Relaxed structures from a DFT study of Tl on C's site at the coherent twin boundary on (111) in C (Fd-3m)

They can include metastable forms and reference structures, such as a clean host or a free molecule. Learned potentials proposed many of the starting structures, and made any amorphous part.

A guest at one site (C431Tl, charge -1), relaxed in r2SCAN:
432
Lattice="7.5515 -4.3599 0 0 8.7197 0 0 0 37.0507" pbc="T T T"
C 3.766 -2.174 1.465
C 6.289 -2.179 1.476
C 0 0 1.489
C 2.521 0.003 1.476
C 5.035 0 1.48
C 1.263 2.181 1.476
C 3.786 2.186 1.465
C 6.294 2.175 1.476
C 0 4.348 1.465
C 2.517 4.36 1.48
C 5.031 4.363 1.476
C 1.258 6.535 1.476
C 5.013 -2.894 1.968
C 1.261 -0.728 1.998
C 3.773 -0.724 1.991
C 6.292 -0.731 1.991
C 0 1.456 1.998
C 2.539 1.465 1.968
C 5.039 1.454 1.991
C 1.26 3.629 1.991
C 3.779 3.636 1.991
C 6.291 3.632 1.998
C 0 5.788 1.968
C 2.513 5.814 1.991
C 5.002 -2.888 3.487
C 1.268 -0.733 3.54
C 3.775 -0.72 3.537
C 6.288 -0.731 3.537
C 0 1.464 3.54
C 2.55 1.472 3.487
C 5.041 1.45 3.537
C 1.264 3.629 3.537
C 3.777 3.64 3.537
C 6.284 3.627 3.54
C 0 5.775 3.487
C 2.511 5.81 3.537
C 6.227 -3.595 4.014
C 5.021 -1.443 4.048
C 3.792 0.733 4.048
C 6.291 0.709 4.048
C 1.325 0.764 4.014
C 2.531 2.917 4.048
C 1.261 5.069 4.048
C 3.76 5.093 4.048
C 0 7.19 4.014
C 2.519 -1.454 4.057
C 0 2.908 4.057
C 5.033 2.905 4.057
C 5.982 -3.454 5.479
C 1.57 0.906 5.479
C 0 6.907 5.479
C 2.515 -1.452 5.607
C 4.999 -1.408 5.618
C 3.833 0.734 5.618
C 6.272 0.673 5.618
C 0 2.903 5.607
C 5.037 2.908 5.607
C 2.553 2.952 5.618
C 1.281 5.032 5.618
C 3.719 5.094 5.618
C 3.757 -2.17 6.132
C 6.227 -2.131 6.11
Tl 0 0 6.129
C 2.593 0.033 6.11
C 5.035 0 6.128
C 6.284 2.097 6.11
C 1.325 2.229 6.11
C 3.795 2.19 6.132
C 0 4.338 6.132
C 2.517 4.36 6.128
C 4.959 4.392 6.11
C 1.268 6.457 6.11
C 3.766 -2.174 7.688
C 6.282 -2.181 7.696
C 2.522 0.01 7.696
C 5.035 0 7.687
C 1.27 2.179 7.696
C 3.786 2.186 7.688
C 6.3 2.17 7.696
C 0 4.347 7.688
C 2.517 4.36 7.687
C 5.03 4.37 7.696
C 1.252 6.53 7.696
C 0 0 8.048
C 5.027 -2.902 8.213
C 3.774 -0.722 8.21
C 6.289 -0.731 8.21
C 2.525 1.457 8.213
C 5.04 1.452 8.21
C 1.263 3.629 8.21
C 3.778 3.638 8.21
C 0 5.804 8.213
C 2.512 5.812 8.21
C 1.27 -0.734 8.297
C 0 1.466 8.297
C 6.282 3.626 8.297
C 5.036 -2.907 9.79
C 1.291 -0.746 9.844
C 3.78 -0.727 9.787
C 6.291 -0.723 9.787
C 5.032 1.45 9.787
C 0 1.491 9.844
C 2.517 1.452 9.79
C 1.261 3.637 9.787
C 3.772 3.633 9.787
C 6.261 3.614 9.844
C 0 5.814 9.79
C 2.52 5.809 9.787
C 3.778 -2.181 10.304
C 6.289 -2.169 10.325
C 0 0 10.343
C 2.529 -0.002 10.325
C 5.035 0 10.303
C 1.263 2.191 10.325
C 3.774 2.178 10.304
C 6.286 2.17 10.325
C 0 4.362 10.304
C 2.517 4.36 10.303
C 5.023 4.358 10.325
C 1.266 6.53 10.325
C 3.776 -2.18 11.848
C 5.035 0 11.849
C 3.777 2.18 11.848
C 0 4.359 11.848
C 2.517 4.36 11.849
C 6.287 -2.175 11.858
C 0 0 11.864
C 2.525 0.003 11.858
C 1.265 2.185 11.858
C 6.292 2.171 11.858
C 5.027 4.363 11.858
C 1.26 6.531 11.858
C 6.29 -3.631 12.369
C 2.519 -1.455 12.366
C 5.032 -1.452 12.367
C 1.263 0.728 12.369
C 3.779 0.728 12.367
C 6.293 0.723 12.367
C 0 2.908 12.366
C 2.52 2.908 12.367
C 5.033 2.905 12.366
C 1.259 5.083 12.367
C 3.773 5.088 12.367
C 0 7.262 12.369
C 6.291 -3.632 13.905
C 2.518 -1.454 13.903
C 5.032 -1.452 13.904
C 1.261 0.727 13.905
C 3.778 0.728 13.904
C 6.293 0.724 13.904
C 0 2.907 13.903
C 2.52 2.908 13.904
C 5.034 2.906 13.903
C 1.259 5.084 13.904
C 3.774 5.087 13.904
C 0 7.264 13.905
C 5.033 -2.906 14.417
C 1.259 -0.727 14.416
C 3.776 -0.726 14.417
C 6.293 -0.727 14.417
C 0 1.454 14.416
C 2.519 1.454 14.417
C 5.035 1.453 14.417
C 1.259 3.632 14.417
C 3.776 3.634 14.417
C 6.293 3.633 14.416
C 0 5.811 14.417
C 2.517 5.813 14.417
C 5.034 -2.906 15.954
C 1.259 -0.727 15.953
C 3.776 -0.727 15.954
C 6.293 -0.727 15.954
C 0 1.453 15.953
C 2.518 1.453 15.954
C 5.035 1.453 15.954
C 1.259 3.632 15.954
C 3.776 3.633 15.954
C 6.293 3.633 15.953
C 0 5.812 15.954
C 2.517 5.813 15.954
C 3.776 -2.18 16.466
C 6.293 -2.18 16.466
C 0 0 16.465
C 2.517 0 16.466
C 5.035 0 16.466
C 1.259 2.18 16.466
C 3.776 2.18 16.466
C 6.293 2.179 16.466
C 0 4.359 16.466
C 2.517 4.36 16.466
C 5.035 4.36 16.466
C 1.259 6.539 16.466
C 3.776 -2.18 18.003
C 6.293 -2.18 18.003
C 0 0 18.003
C 2.517 0 18.003
C 5.035 0 18.003
C 1.259 2.18 18.003
C 3.776 2.18 18.003
C 6.293 2.18 18.003
C 0 4.359 18.003
C 2.517 4.36 18.003
C 5.035 4.36 18.003
C 1.259 6.539 18.003
C 6.293 -3.634 18.515
C 2.517 -1.454 18.515
C 5.035 -1.454 18.515
C 1.259 0.726 18.515
C 3.776 0.726 18.515
C 6.293 0.726 18.515
C 0 2.906 18.515
C 2.517 2.906 18.515
C 5.035 2.906 18.515
C 1.259 5.086 18.515
C 3.776 5.086 18.515
C 0 7.266 18.515
C 6.293 -3.634 20.052
C 2.517 -1.454 20.052
C 5.035 -1.454 20.052
C 1.259 0.726 20.052
C 3.776 0.726 20.052
C 6.293 0.726 20.052
C 0 2.906 20.052
C 2.517 2.906 20.052
C 5.035 2.906 20.052
C 1.259 5.086 20.052
C 3.776 5.086 20.052
C 0 7.266 20.052
C 5.035 -2.907 20.565
C 1.259 -0.727 20.565
C 3.776 -0.727 20.565
C 6.293 -0.727 20.565
C 0 1.453 20.565
C 2.517 1.453 20.565
C 5.035 1.453 20.565
C 1.259 3.633 20.565
C 3.776 3.633 20.565
C 6.293 3.633 20.565
C 0 5.813 20.565
C 2.517 5.813 20.565
C 5.035 -2.907 22.102
C 1.259 -0.727 22.102
C 3.776 -0.727 22.102
C 6.293 -0.727 22.102
C 0 1.453 22.102
C 2.517 1.453 22.102
C 5.035 1.453 22.102
C 1.259 3.633 22.102
C 3.776 3.633 22.102
C 6.293 3.633 22.102
C 0 5.813 22.102
C 2.517 5.813 22.102
C 3.776 -2.18 22.614
C 6.293 -2.18 22.614
C 0 0 22.614
C 2.517 0 22.614
C 5.035 0 22.614
C 1.259 2.18 22.614
C 3.776 2.18 22.614
C 6.293 2.18 22.614
C 0 4.36 22.614
C 2.517 4.36 22.614
C 5.035 4.36 22.614
C 1.259 6.539 22.614
C 3.776 -2.18 24.151
C 6.293 -2.18 24.151
C 0 0 24.151
C 2.517 0 24.151
C 5.035 0 24.151
C 1.259 2.18 24.151
C 3.776 2.18 24.151
C 6.293 2.18 24.151
C 0 4.36 24.151
C 2.517 4.36 24.151
C 5.035 4.36 24.151
C 1.259 6.539 24.151
C 6.293 -3.634 24.663
C 2.517 -1.454 24.663
C 5.035 -1.454 24.663
C 1.259 0.726 24.663
C 3.776 0.726 24.663
C 6.293 0.726 24.663
C 0 2.906 24.663
C 2.517 2.906 24.663
C 5.035 2.906 24.663
C 1.259 5.086 24.663
C 3.776 5.086 24.663
C 0 7.266 24.663
C 6.293 -3.634 26.199
C 2.517 -1.454 26.199
C 5.035 -1.454 26.199
C 1.259 0.726 26.199
C 3.776 0.726 26.199
C 6.293 0.726 26.199
C 0 2.906 26.199
C 2.517 2.906 26.199
C 5.035 2.906 26.199
C 1.259 5.086 26.199
C 3.776 5.086 26.199
C 0 7.266 26.199
C 5.035 -2.907 26.715
C 1.259 -0.727 26.715
C 3.776 -0.727 26.715
C 6.293 -0.727 26.715
C 0 1.453 26.715
C 2.517 1.453 26.715
C 5.035 1.453 26.715
C 1.259 3.633 26.715
C 3.776 3.633 26.715
C 6.293 3.633 26.715
C 0 5.813 26.715
C 2.517 5.813 26.715
C 5.035 -2.907 28.276
C 1.259 -0.727 28.276
C 3.776 -0.727 28.276
C 6.293 -0.727 28.276
C 0 1.453 28.276
C 2.517 1.453 28.276
C 5.035 1.453 28.276
C 1.259 3.633 28.276
C 3.776 3.633 28.276
C 6.293 3.633 28.276
C 0 5.813 28.276
C 2.517 5.813 28.276
C 6.293 -3.634 28.792
C 2.517 -1.454 28.792
C 5.035 -1.454 28.792
C 1.259 0.726 28.792
C 3.776 0.726 28.792
C 6.293 0.726 28.792
C 0 2.906 28.792
C 2.517 2.906 28.792
C 5.035 2.906 28.792
C 1.259 5.086 28.792
C 3.776 5.086 28.792
C 0 7.266 28.792
C 6.293 -3.634 30.328
C 2.517 -1.454 30.328
C 5.035 -1.454 30.328
C 1.259 0.726 30.328
C 3.776 0.726 30.328
C 6.293 0.726 30.328
C 0 2.906 30.328
C 2.517 2.906 30.328
C 5.035 2.906 30.328
C 1.259 5.086 30.328
C 3.776 5.086 30.328
C 0 7.266 30.328
C 3.776 -2.18 30.84
C 6.293 -2.18 30.84
C 0 0 30.84
C 2.517 0 30.84
C 5.035 0 30.84
C 1.259 2.18 30.84
C 3.776 2.18 30.84
C 6.293 2.18 30.84
C 0 4.36 30.84
C 2.517 4.36 30.84
C 5.035 4.36 30.84
C 1.259 6.539 30.84
C 3.776 -2.18 32.377
C 6.293 -2.18 32.377
C 0 0 32.376
C 2.517 0 32.377
C 5.035 0 32.377
C 1.259 2.179 32.377
C 3.776 2.18 32.377
C 6.293 2.18 32.377
C 0 4.36 32.377
C 2.517 4.36 32.377
C 5.035 4.36 32.377
C 1.259 6.54 32.377
C 5.035 -2.907 32.89
C 1.258 -0.727 32.889
C 3.776 -0.727 32.889
C 6.293 -0.727 32.889
C 0 1.452 32.889
C 2.517 1.453 32.89
C 5.035 1.453 32.889
C 1.259 3.633 32.889
C 3.776 3.633 32.889
C 6.294 3.633 32.889
C 0 5.813 32.89
C 2.517 5.813 32.889
C 5.035 -2.907 34.428
C 1.258 -0.727 34.426
C 3.776 -0.727 34.426
C 6.293 -0.727 34.426
C 0 1.452 34.426
C 2.517 1.453 34.428
C 5.035 1.453 34.426
C 1.259 3.632 34.426
C 3.776 3.633 34.426
C 6.294 3.633 34.426
C 0 5.813 34.428
C 2.517 5.813 34.426
C 6.294 -3.634 34.94
C 2.516 -1.453 34.937
C 5.034 -1.453 34.939
C 1.258 0.726 34.94
C 3.776 0.726 34.939
C 6.293 0.726 34.939
C 0 2.904 34.937
C 2.518 2.907 34.939
C 5.036 2.907 34.937
C 1.259 5.086 34.939
C 3.776 5.086 34.939
C 0 7.267 34.94
C 6.293 -3.634 36.479
C 2.515 -1.452 36.472
C 5.033 -1.453 36.476
C 1.259 0.726 36.479
C 3.777 0.727 36.476
C 6.293 0.725 36.476
C 0 2.903 36.472
C 2.519 2.907 36.476
C 5.037 2.908 36.472
C 1.259 5.085 36.476
C 3.775 5.087 36.476
C 0 7.266 36.479
C 3.769 -2.176 36.983
C 6.293 -2.18 36.989
C 0 0 36.996
C 2.518 0 36.989
C 5.035 0 36.99
C 1.259 2.18 36.989
C 3.783 2.183 36.983
C 6.293 2.179 36.989
C 0 4.352 36.983
C 2.517 4.36 36.99
C 5.034 4.36 36.989
C 1.259 6.539 36.989

A guest at one site (C431Tl, charge -1), relaxed in r2SCAN:
432
Lattice="7.5515 -4.3599 0 0 8.7197 0 0 0 37.0507" pbc="T T T"
C 6.276 -2.171 1.455
C 2.526 -0.006 1.466
C 5.035 0.001 1.486
C 7.55 -0.001 1.486
C 1.259 2.19 1.466
C 3.793 2.189 1.455
C 6.294 2.178 1.486
C 2.519 4.359 1.486
C 5.034 4.361 1.486
C 7.543 4.354 1.466
C 1.259 6.519 1.455
C 3.775 6.538 1.486
C 7.515 -2.886 1.948
C 2.554 1.474 1.948
C 1.259 7.95 1.948
C 5.032 -2.906 1.997
C 3.78 -0.729 1.999
C 6.291 -0.725 1.997
C 5.037 1.454 1.997
C 1.259 3.637 1.999
C 3.779 3.634 1.997
C 6.289 3.63 1.999
C 0 5.81 1.997
C 2.518 5.81 1.997
C 7.535 -2.897 3.463
C 2.535 1.463 3.463
C 1.259 7.973 3.463
C 3.783 -0.731 3.552
C 6.297 -0.727 3.551
C 5.033 1.45 3.551
C 7.55 1.456 3.551
C 1.259 3.641 3.552
C 3.773 3.633 3.551
C 6.286 3.629 3.552
C 2.519 5.816 3.551
C 5.036 5.81 3.551
C 1.259 0.726 3.677
C 2.529 -1.455 4.064
C 5.044 -1.459 4.072
C 3.782 0.717 4.064
C 6.293 0.726 4.069
C 0.005 2.916 4.064
C 2.513 2.916 4.064
C 5.025 2.901 4.072
C 7.541 2.905 4.064
C 1.259 5.097 4.072
C 3.776 5.086 4.069
C 6.287 5.077 4.064
C 5.053 -1.464 5.629
Tl 1.259 0.726 5.604
C 6.293 0.726 5.631
C 5.016 2.895 5.629
C 1.259 5.107 5.629
C 3.776 5.086 5.631
C 7.542 -1.372 5.651
C 3.851 0.694 5.651
C 7.486 2.857 5.651
C 2.527 2.987 5.651
C 6.218 5.054 5.651
C 2.583 7.217 5.651
C 5.092 -0.009 6.142
C 7.53 0.053 6.142
C 6.258 2.134 6.142
C 2.539 4.413 6.142
C 4.978 4.351 6.142
C 3.811 6.494 6.142
C 6.295 -2.182 6.154
C 3.774 2.178 6.154
C 1.259 6.542 6.154
C 2.823 -0.177 6.278
C 1.259 2.533 6.278
C 7.246 4.183 6.278
C 6.292 -2.18 7.702
C 2.582 -0.038 7.741
C 5.051 -0.007 7.71
C 7.549 0.017 7.71
C 3.777 2.18 7.702
C 6.279 2.168 7.71
C 1.259 2.254 7.741
C 7.487 4.322 7.741
C 2.52 4.377 7.71
C 5.018 4.353 7.71
C 1.259 6.538 7.702
C 3.79 6.528 7.71
C 7.543 -2.902 8.22
C 6.3 -0.723 8.225
C 5.035 1.445 8.225
C 2.526 1.458 8.22
C 7.545 1.457 8.225
C 3.769 3.637 8.225
C 2.525 5.817 8.225
C 5.034 5.804 8.225
C 1.259 7.982 8.22
C 3.809 -0.746 8.274
C 6.26 3.614 8.274
C 1.259 3.671 8.274
C 7.549 -2.906 9.787
C 3.797 -0.739 9.814
C 6.299 -0.727 9.795
C 5.032 1.448 9.795
C 2.52 1.454 9.787
C 7.548 1.457 9.795
C 3.77 3.633 9.795
C 6.272 3.621 9.814
C 1.259 3.657 9.814
C 2.521 5.817 9.795
C 5.037 5.807 9.795
C 1.259 7.99 9.787
C 6.295 -2.181 10.308
C 2.521 -0.003 10.307
C 5.042 -0.003 10.32
C 7.55 0.007 10.32
C 1.259 2.184 10.307
C 3.774 2.179 10.308
C 6.287 2.175 10.32
C 2.519 4.367 10.32
C 5.027 4.357 10.32
C 7.548 4.357 10.307
C 1.259 6.541 10.308
C 3.782 6.534 10.32
C 6.294 -2.181 11.847
C 0 -0.001 11.845
C 2.518 -0.001 11.845
C 1.259 2.18 11.845
C 3.775 2.179 11.847
C 1.259 6.54 11.847
C 5.038 0 11.853
C 7.549 0.003 11.853
C 6.291 2.176 11.853
C 2.52 4.363 11.853
C 5.031 4.36 11.853
C 3.778 6.536 11.853
C 6.293 -3.634 12.36
C 2.518 -1.454 12.36
C 5.036 -1.455 12.363
C 1.259 0.726 12.358
C 3.776 0.726 12.36
C 6.293 0.726 12.369
C 0 2.906 12.36
C 2.517 2.906 12.36
C 5.033 2.905 12.363
C 1.259 5.088 12.363
C 3.776 5.086 12.369
C 0 7.266 12.36
C 6.293 -3.634 13.898
C 2.517 -1.454 13.898
C 5.035 -1.454 13.9
C 1.259 0.726 13.897
C 3.776 0.726 13.898
C 6.293 0.726 13.903
C 0 2.906 13.898
C 2.517 2.906 13.898
C 5.034 2.906 13.9
C 1.259 5.087 13.9
C 3.776 5.086 13.903
C 0 7.266 13.898
C 5.035 -2.907 14.413
C 1.259 -0.727 14.411
C 3.776 -0.727 14.411
C 6.293 -0.728 14.413
C 0 1.453 14.411
C 2.517 1.453 14.411
C 5.034 1.453 14.413
C 1.259 3.633 14.411
C 3.776 3.632 14.413
C 6.293 3.633 14.411
C 0 5.813 14.413
C 2.517 5.813 14.413
C 5.035 -2.907 15.949
C 1.259 -0.727 15.948
C 3.776 -0.727 15.949
C 6.293 -0.728 15.949
C 0 1.453 15.948
C 2.517 1.453 15.948
C 5.034 1.453 15.949
C 1.259 3.633 15.949
C 3.776 3.632 15.949
C 6.293 3.633 15.949
C 0 5.813 15.949
C 2.517 5.813 15.949
C 3.776 -2.18 16.461
C 6.293 -2.181 16.462
C 0 0 16.461
C 2.517 0 16.461
C 5.035 -0.001 16.461
C 1.259 2.179 16.461
C 3.776 2.179 16.462
C 6.293 2.18 16.461
C 0 4.359 16.461
C 2.517 4.359 16.461
C 5.035 4.359 16.461
C 1.259 6.54 16.462
C 3.776 -2.18 17.999
C 6.293 -2.181 17.999
C 0 -0.001 17.998
C 2.517 -0.001 17.998
C 5.035 -0.001 17.999
C 1.259 2.179 17.998
C 3.776 2.179 17.999
C 6.293 2.179 17.999
C 0 4.359 17.999
C 2.517 4.359 17.999
C 5.035 4.359 17.999
C 1.259 6.539 17.999
C 6.293 -3.634 18.511
C 2.517 -1.454 18.511
C 5.035 -1.454 18.511
C 1.259 0.726 18.511
C 3.776 0.726 18.511
C 6.293 0.726 18.511
C 0 2.906 18.511
C 2.517 2.906 18.511
C 5.034 2.906 18.511
C 1.259 5.086 18.511
C 3.776 5.086 18.511
C 0 7.266 18.511
C 6.293 -3.634 20.048
C 2.517 -1.454 20.048
C 5.035 -1.454 20.048
C 1.259 0.726 20.048
C 3.776 0.726 20.048
C 6.293 0.726 20.048
C 0 2.906 20.048
C 2.517 2.906 20.048
C 5.035 2.906 20.048
C 1.259 5.086 20.048
C 3.776 5.086 20.048
C 0 7.266 20.048
C 5.035 -2.907 20.561
C 1.259 -0.727 20.561
C 3.776 -0.727 20.561
C 6.293 -0.727 20.561
C 0 1.453 20.561
C 2.517 1.453 20.561
C 5.035 1.453 20.561
C 1.259 3.633 20.561
C 3.776 3.633 20.561
C 6.293 3.633 20.561
C 0 5.813 20.561
C 2.517 5.813 20.561
C 5.035 -2.907 22.098
C 1.259 -0.727 22.098
C 3.776 -0.727 22.098
C 6.293 -0.727 22.098
C 0 1.453 22.098
C 2.517 1.453 22.098
C 5.035 1.453 22.098
C 1.259 3.633 22.098
C 3.776 3.633 22.098
C 6.293 3.633 22.098
C 0 5.813 22.098
C 2.517 5.813 22.098
C 3.776 -2.18 22.61
C 6.293 -2.18 22.61
C 0 -0.001 22.61
C 2.517 -0.001 22.61
C 5.035 -0.001 22.61
C 1.259 2.179 22.61
C 3.776 2.179 22.61
C 6.293 2.179 22.61
C 0 4.359 22.61
C 2.517 4.359 22.61
C 5.035 4.359 22.61
C 1.259 6.539 22.61
C 3.776 -2.18 24.147
C 6.293 -2.18 24.147
C 0 -0.001 24.147
C 2.517 -0.001 24.147
C 5.035 -0.001 24.147
C 1.259 2.179 24.147
C 3.776 2.179 24.147
C 6.293 2.179 24.147
C 0 4.359 24.147
C 2.517 4.359 24.147
C 5.035 4.359 24.147
C 1.259 6.539 24.147
C 6.293 -3.634 24.66
C 2.517 -1.454 24.66
C 5.035 -1.454 24.66
C 1.259 0.726 24.66
C 3.776 0.726 24.66
C 6.293 0.726 24.66
C 0 2.906 24.66
C 2.517 2.906 24.66
C 5.035 2.906 24.66
C 1.259 5.086 24.66
C 3.776 5.086 24.66
C 0 7.266 24.66
C 6.293 -3.634 26.195
C 2.517 -1.454 26.195
C 5.035 -1.454 26.195
C 1.259 0.726 26.195
C 3.776 0.726 26.195
C 6.293 0.726 26.195
C 0 2.906 26.195
C 2.517 2.906 26.195
C 5.035 2.906 26.195
C 1.259 5.086 26.195
C 3.776 5.086 26.195
C 0 7.266 26.195
C 5.035 -2.907 26.711
C 1.259 -0.727 26.711
C 3.776 -0.727 26.711
C 6.293 -0.727 26.711
C 0 1.453 26.711
C 2.517 1.453 26.711
C 5.035 1.453 26.711
C 1.259 3.633 26.711
C 3.776 3.633 26.711
C 6.293 3.633 26.711
C 0 5.813 26.711
C 2.517 5.813 26.711
C 5.035 -2.907 28.273
C 1.259 -0.727 28.273
C 3.776 -0.727 28.273
C 6.293 -0.727 28.273
C 0 1.453 28.273
C 2.517 1.453 28.273
C 5.035 1.453 28.273
C 1.259 3.633 28.273
C 3.776 3.633 28.273
C 6.293 3.633 28.273
C 0 5.813 28.273
C 2.517 5.813 28.273
C 6.293 -3.634 28.789
C 2.517 -1.454 28.789
C 5.035 -1.454 28.789
C 1.259 0.726 28.789
C 3.776 0.726 28.789
C 6.293 0.726 28.789
C 0 2.906 28.789
C 2.517 2.906 28.789
C 5.035 2.906 28.789
C 1.259 5.086 28.789
C 3.776 5.086 28.789
C 0 7.266 28.789
C 6.293 -3.634 30.325
C 2.517 -1.454 30.325
C 5.035 -1.454 30.325
C 1.259 0.726 30.324
C 3.776 0.726 30.325
C 6.293 0.726 30.324
C 0 2.906 30.325
C 2.517 2.906 30.325
C 5.035 2.906 30.325
C 1.259 5.086 30.325
C 3.776 5.086 30.324
C 0 7.266 30.325
C 3.776 -2.18 30.837
C 6.293 -2.18 30.837
C 0 0 30.837
C 2.517 0 30.837
C 5.035 0 30.837
C 1.259 2.179 30.837
C 3.776 2.179 30.837
C 6.293 2.179 30.837
C 0 4.359 30.837
C 2.517 4.359 30.837
C 5.035 4.359 30.837
C 1.259 6.539 30.837
C 3.776 -2.18 32.374
C 6.293 -2.18 32.375
C 0.001 0 32.374
C 2.517 0 32.374
C 5.034 0 32.374
C 1.259 2.179 32.374
C 3.776 2.18 32.375
C 6.293 2.179 32.374
C 0 4.359 32.374
C 2.518 4.359 32.374
C 5.035 4.36 32.374
C 1.259 6.539 32.375
C 5.034 -2.907 32.887
C 1.259 -0.727 32.887
C 3.775 -0.727 32.886
C 6.293 -0.727 32.887
C 0 1.453 32.887
C 2.517 1.453 32.887
C 5.035 1.453 32.887
C 1.259 3.632 32.886
C 3.776 3.633 32.887
C 6.294 3.633 32.886
C 0 5.812 32.887
C 2.517 5.812 32.887
C 5.033 -2.906 34.424
C 3.775 -0.727 34.422
C 6.292 -0.726 34.424
C 0 1.453 34.425
C 2.518 1.453 34.425
C 5.036 1.453 34.424
C 1.259 3.632 34.422
C 3.777 3.633 34.424
C 6.294 3.633 34.422
C 0 5.811 34.424
C 2.517 5.811 34.424
C 1.259 7.992 34.425
C 5.031 -1.452 34.934
C 7.551 -1.453 34.936
C 1.259 0.726 34.939
C 3.777 0.726 34.936
C 6.293 0.726 34.938
C 2.518 2.907 34.936
C 5.038 2.908 34.934
C 1.259 5.082 34.934
C 3.776 5.086 34.938
C 6.292 5.086 34.936
C 0 7.264 34.936
C 2.518 7.264 34.936
C 5.03 -1.451 36.47
C 7.549 -1.451 36.473
C 1.259 0.726 36.477
C 3.78 0.728 36.473
C 6.293 0.726 36.479
C 2.52 2.908 36.473
C 5.04 2.909 36.47
C 1.259 5.08 36.47
C 3.776 5.086 36.479
C 6.29 5.087 36.473
C 0 7.262 36.473
C 2.518 7.262 36.473
C 6.282 -2.174 36.977
C 2.522 -0.003 36.985
C 5.034 0.001 36.991
C 1.259 2.185 36.985
C 3.788 2.186 36.977
C 6.294 2.179 36.991
C -0.001 4.359 36.991
C 2.518 4.359 36.991
C 5.035 4.36 36.991
C 7.547 4.357 36.985
C 1.259 6.526 36.977
C 3.775 6.539 36.991
